Relaxed surfaces of TaNS (R-3m)

Miller indices refer to the conventional cell with roughly a = 3.4 Å, c = 30.3 Å. A slab's termination, or an adsorbate's site, needn't be the most stable one. Unless it was free, the lattice is the bulk crystal's, which may come from another functional.

A (0001) slab (4 N, 4 S and 4 Ta atoms), relaxed in r2SCAN:
12
Lattice="3.4435 0 0 -1.7217 2.9821 0 0 0 30.2777" pbc="T T F"
S 0 0 7.458
Ta 1.722 0.994 9.058
N 0 1.988 9.656
N 1.722 0.994 11.205
Ta 0 1.988 11.803
S 0 0 13.403
S 0 1.988 16.875
Ta 0 0 18.474
N 1.722 0.994 19.072
N 0 0 20.622
Ta 1.722 0.994 21.22
S 0 1.988 22.819
